Relaxed crystal structures

BaNb2O6 (Pbam), relaxed in HSE06:
{"group": "Pbam", "cell": {"a": 6.104, "b": 10.507, "c": 3.877}, "sites": [["Ba", "2a", 0, 0, 0], ["Nb", "4h", 0.0426, 0.3493, 0.5], ["O", "4g", 0.0905, 0.3498, 0], ["O", "4h", 0.1168, 0.8018, 0.5], ["O", "4h", 0.1959, 0.5385, 0.5]]}

SrNb2O6 (Pnma), relaxed in HSE06:
{"group": "Pnma", "cell": {"a": 11.074, "b": 7.594, "c": 5.626}, "sites": [["Sr", "4c", 0.0387, 0.25, 0.0359], ["Nb", "8d", 0.1437, 0.5065, 0.5255], ["O", "4c", 0.1446, 0.25, 0.477], ["O", "4c", 0.371, 0.25, 0.1397], ["O", "8d", 0.0271, 0.5331, 0.2818], ["O", "8d", 0.2136, 0.0475, 0.8596]]}
